Relaxed structures from a DFT study of these cases:
- an antiparallel bilayer of HfSe2 in AbC AcB stacking; at -2% biaxial strain, sites lettered from the bottom, anions in capitals
- an antiparallel bilayer of HfSe2 midway between AbC AcB and AbC BaC stacking; at -2% biaxial strain, sites lettered from the bottom, anions in capitals
- an antiparallel bilayer of HfSe2 in AbC CbA stacking; at -2% biaxial strain, sites lettered from the bottom, anions in capitals
- an antiparallel bilayer of HfSe2 sliding from AbC AcB to AbC BaC stacking; at -2% biaxial strain, sites lettered from the bottom, anions in capitals
- an antiparallel bilayer of HfSe2 with its upper layer shifted 1/6 of the cell's long diagonal from AbC CbA stacking; at -2% biaxial strain, sites lettered from the bottom, anions in capitals
- an antiparallel bilayer of HfSe2 with its upper layer shifted 5/12 of the cell's long diagonal from AbC CbA stacking; at -2% biaxial strain, sites lettered from the bottom, anions in capitals

They can include metastable forms, forms that only their symmetry keeps from distorting, and reference structures, such as a clean host or a free molecule. Many lattices were held, and may come from another functional.

A free-standing sheet (1 Hf and 2 Se atoms), relaxed in r2SCAN+rVV10:
3
Lattice="3.1812 -1.8367 0 3.1812 1.8367 0 0 0 18" pbc="T T F"
Se 0 0 7.41
Hf 2.121 0 9
Se 4.242 0 10.59

A free-standing sheet (2 Hf and 4 Se atoms), relaxed in r2SCAN+rVV10:
6
Lattice="3.1812 -1.8367 0 3.1812 1.8367 0 0 0 24" pbc="T T F"
Se 0 0 6.963
Hf 2.121 0 8.554
Se 4.242 0 10.144
Se 4.242 0 13.856
Hf 2.121 0 15.446
Se 0 0 17.037

A free-standing sheet (2 Hf and 4 Se atoms), relaxed in r2SCAN+rVV10 with the layers' lateral shift held:
6
Lattice="3.1812 -1.8367 0 3.1812 1.8367 0 0 0 24" pbc="T T F"
Se 0.001 0 7.074
Hf 2.123 0 8.665
Se 4.238 0 10.255
Se 5.306 0 13.745
Hf 3.179 0 15.335
Se 1.059 0 16.926

A free-standing sheet (2 Hf and 4 Se atoms), relaxed in r2SCAN+rVV10:
6
Lattice="3.1812 -1.8367 0 3.1812 1.8367 0 0 0 24" pbc="T T F"
Se 0 0 7.216
Hf 2.121 0 8.808
Se 4.242 0 10.398
Se 0 0 13.601
Hf 4.242 0 15.193
Se 2.121 0 16.784

A free-standing sheet (2 Hf and 4 Se atoms), relaxed in r2SCAN+rVV10 with the layers' lateral shift held:
6
Lattice="3.1812 -1.8367 0 3.1812 1.8367 0 0 0 24" pbc="T T F"
Se 6.362 0 7.199
Hf 2.12 0 8.791
Se 4.243 0 10.381
Se 0.529 0 13.618
Hf 4.772 0 15.21
Se 2.652 0 16.801

A free-standing sheet (2 Hf and 4 Se atoms), relaxed in r2SCAN+rVV10 with the layers' lateral shift held:
6
Lattice="3.1812 -1.8367 0 3.1812 1.8367 0 0 0 24" pbc="T T F"
Se 0 0 7.183
Hf 2.121 0 8.774
Se 4.242 0 10.364
Se 1.061 0 13.636
Hf 5.302 0 15.226
Se 3.181 0 16.817

A free-standing sheet (1 Hf and 2 Se atoms), relaxed in r2SCAN+rVV10:
3
Lattice="3.159 -1.8367 0 3.159 1.8367 0 0 0 18" pbc="T T F"
Se 6.315 0 7.404
Hf 2.106 0 9
Se 4.215 0 10.596

A free-standing sheet (1 Hf and 2 Se atoms), relaxed in r2SCAN+rVV10:
3
Lattice="3.2035 -1.8367 0 3.2035 1.8367 0 0 0 18" pbc="T T F"
Se 0.003 0 7.415
Hf 2.136 0 9
Se 4.268 0 10.585

A free-standing sheet (1 Hf and 2 Se atoms), relaxed in rev-vdW-DF2:
3
Lattice="3.1691 -1.8297 0 3.1691 1.8297 0 0 0 18" pbc="T T F"
Se 0 0 7.386
Hf 2.113 0 9
Se 4.225 0 10.614

A free-standing sheet (2 Hf and 4 Se atoms), relaxed in rev-vdW-DF2:
6
Lattice="3.1691 -1.8297 0 3.1691 1.8297 0 0 0 24" pbc="T T F"
Se 0 0 6.969
Hf 2.113 0 8.584
Se 4.225 0 10.197
Se 4.225 0 13.803
Hf 2.113 0 15.416
Se 0 0 17.031

A free-standing sheet (2 Hf and 4 Se atoms), relaxed in rev-vdW-DF2 with the layers' lateral shift held:
6
Lattice="3.1691 -1.8297 0 3.1691 1.8297 0 0 0 24" pbc="T T F"
Se 0.001 0 7.08
Hf 2.116 0 8.695
Se 4.221 0 10.309
Se 5.286 0 13.691
Hf 3.166 0 15.305
Se 1.056 0 16.92

A free-standing sheet (2 Hf and 4 Se atoms), relaxed in rev-vdW-DF2:
6
Lattice="3.1691 -1.8297 0 3.1691 1.8297 0 0 0 24" pbc="T T F"
Se 0 0 7.217
Hf 2.113 0 8.832
Se 4.225 0 10.448
Se 0 0 13.552
Hf 4.225 0 15.169
Se 2.113 0 16.783

A free-standing sheet (2 Hf and 4 Se atoms), relaxed in rev-vdW-DF2 with the layers' lateral shift held:
6
Lattice="3.1691 -1.8297 0 3.1691 1.8297 0 0 0 24" pbc="T T F"
Se 6.337 0 7.195
Hf 2.112 0 8.81
Se 4.227 0 10.425
Se 0.527 0 13.575
Hf 4.754 0 15.191
Se 2.641 0 16.805

A free-standing sheet (2 Hf and 4 Se atoms), relaxed in rev-vdW-DF2 with the layers' lateral shift held:
6
Lattice="3.1691 -1.8297 0 3.1691 1.8297 0 0 0 24" pbc="T T F"
Se 0 0 7.177
Hf 2.113 0 8.792
Se 4.225 0 10.408
Se 1.056 0 13.592
Hf 5.282 0 15.208
Se 3.169 0 16.823

A free-standing sheet (1 Hf and 2 Se atoms), relaxed in rev-vdW-DF2:
3
Lattice="3.1469 -1.8297 0 3.1469 1.8297 0 0 0 18" pbc="T T F"
Se 6.29 0 7.381
Hf 2.098 0 9
Se 4.199 0 10.619

A free-standing sheet (1 Hf and 2 Se atoms), relaxed in rev-vdW-DF2:
3
Lattice="3.1913 -1.8297 0 3.1913 1.8297 0 0 0 18" pbc="T T F"
Se 0.003 0 7.392
Hf 2.128 0 9
Se 4.252 0 10.608

A free-standing sheet (1 Hf and 2 Se atoms), relaxed in optB86b-vdW:
3
Lattice="3.1644 -1.827 0 3.1644 1.827 0 0 0 18" pbc="T T F"
Se 0 0 7.384
Hf 2.11 0 9
Se 4.219 0 10.616

A free-standing sheet (2 Hf and 4 Se atoms), relaxed in optB86b-vdW:
6
Lattice="3.1644 -1.827 0 3.1644 1.827 0 0 0 24" pbc="T T F"
Se 0 0 6.963
Hf 2.11 0 8.58
Se 4.219 0 10.196
Se 4.219 0 13.804
Hf 2.11 0 15.42
Se 0 0 17.037

A free-standing sheet (2 Hf and 4 Se atoms), relaxed in optB86b-vdW with the layers' lateral shift held:
6
Lattice="3.1644 -1.827 0 3.1644 1.827 0 0 0 24" pbc="T T F"
Se 0.001 0 7.073
Hf 2.113 0 8.69
Se 4.215 0 10.306
Se 5.278 0 13.694
Hf 3.161 0 15.31
Se 1.054 0 16.927

A free-standing sheet (2 Hf and 4 Se atoms), relaxed in optB86b-vdW:
6
Lattice="3.1644 -1.827 0 3.1644 1.827 0 0 0 24" pbc="T T F"
Se 0 0 7.21
Hf 2.11 0 8.827
Se 4.219 0 10.444
Se 0 0 13.555
Hf 4.219 0 15.174
Se 2.11 0 16.79

A free-standing sheet (2 Hf and 4 Se atoms), relaxed in optB86b-vdW with the layers' lateral shift held:
6
Lattice="3.1644 -1.827 0 3.1644 1.827 0 0 0 24" pbc="T T F"
Se 6.328 0 7.188
Hf 2.109 0 8.805
Se 4.22 0 10.422
Se 0.526 0 13.578
Hf 4.747 0 15.196
Se 2.638 0 16.812

A free-standing sheet (2 Hf and 4 Se atoms), relaxed in optB86b-vdW with the layers' lateral shift held:
6
Lattice="3.1644 -1.827 0 3.1644 1.827 0 0 0 24" pbc="T T F"
Se 0 0 7.171
Hf 2.11 0 8.788
Se 4.219 0 10.405
Se 1.055 0 13.595
Hf 5.274 0 15.212
Se 3.164 0 16.829

A free-standing sheet (1 Hf and 2 Se atoms), relaxed in optB86b-vdW:
3
Lattice="3.1422 -1.827 0 3.1422 1.827 0 0 0 18" pbc="T T F"
Se 6.281 0 7.379
Hf 2.095 0 9
Se 4.193 0 10.621

A free-standing sheet (1 Hf and 2 Se atoms), relaxed in optB86b-vdW:
3
Lattice="3.1865 -1.827 0 3.1865 1.827 0 0 0 18" pbc="T T F"
Se 0.003 0 7.39
Hf 2.124 0 9
Se 4.245 0 10.61

A free-standing sheet (1 Hf and 2 Se atoms), relaxed in LDA:
3
Lattice="3.1184 -1.8004 0 3.1184 1.8004 0 0 0 18" pbc="T T F"
Se 0 0 7.399
Hf 2.079 0 9
Se 4.158 0 10.601

A free-standing sheet (2 Hf and 4 Se atoms), relaxed in LDA:
6
Lattice="3.1184 -1.8004 0 3.1184 1.8004 0 0 0 24" pbc="T T F"
Se 0 0 7.059
Hf 2.079 0 8.662
Se 4.158 0 10.263
Se 4.158 0 13.737
Hf 2.079 0 15.338
Se 0 0 16.941

A free-standing sheet (2 Hf and 4 Se atoms), relaxed in LDA with the layers' lateral shift held:
6
Lattice="3.1184 -1.8004 0 3.1184 1.8004 0 0 0 24" pbc="T T F"
Se 0.001 0 7.169
Hf 2.079 0 8.773
Se 4.156 0 10.374
Se 5.199 0 13.625
Hf 3.118 0 15.228
Se 1.039 0 16.831

A free-standing sheet (2 Hf and 4 Se atoms), relaxed in LDA:
6
Lattice="3.1184 -1.8004 0 3.1184 1.8004 0 0 0 24" pbc="T T F"
Se 0 0 7.315
Hf 2.079 0 8.917
Se 4.158 0 10.52
Se 0 0 13.478
Hf 4.158 0 15.085
Se 2.079 0 16.684

A free-standing sheet (2 Hf and 4 Se atoms), relaxed in LDA with the layers' lateral shift held:
6
Lattice="3.1184 -1.8004 0 3.1184 1.8004 0 0 0 24" pbc="T T F"
Se 0 0 7.29
Hf 2.078 0 8.892
Se 4.158 0 10.495
Se 0.519 0 13.504
Hf 4.678 0 15.11
Se 2.6 0 16.71

A free-standing sheet (2 Hf and 4 Se atoms), relaxed in LDA with the layers' lateral shift held:
6
Lattice="3.1184 -1.8004 0 3.1184 1.8004 0 0 0 24" pbc="T T F"
Se 0.001 0 7.274
Hf 2.079 0 8.875
Se 4.157 0 10.478
Se 1.039 0 13.522
Hf 5.197 0 15.125
Se 3.119 0 16.726

A free-standing sheet (1 Hf and 2 Se atoms), relaxed in LDA:
3
Lattice="3.0966 -1.8004 0 3.0966 1.8004 0 0 0 18" pbc="T T F"
Se 6.189 0 7.393
Hf 2.064 0 9
Se 4.133 0 10.607

A free-standing sheet (1 Hf and 2 Se atoms), relaxed in LDA:
3
Lattice="3.1402 -1.8004 0 3.1402 1.8004 0 0 0 18" pbc="T T F"
Se 0.004 0 7.406
Hf 2.093 0 9
Se 4.183 0 10.594

A free-standing sheet (2 Hf and 4 Se atoms), relaxed in r2SCAN+rVV10 with the layers' lateral shift held:
6
Lattice="3.1812 -1.8367 0 3.1812 1.8367 0 0 0 24" pbc="T T F"
Se 3.181 1.834 7.138
Hf 2.121 -0.002 8.729
Se 4.242 0.004 10.319
Se 1.061 0.455 13.681
Hf 5.302 0.461 15.271
Se 3.181 0.462 16.862
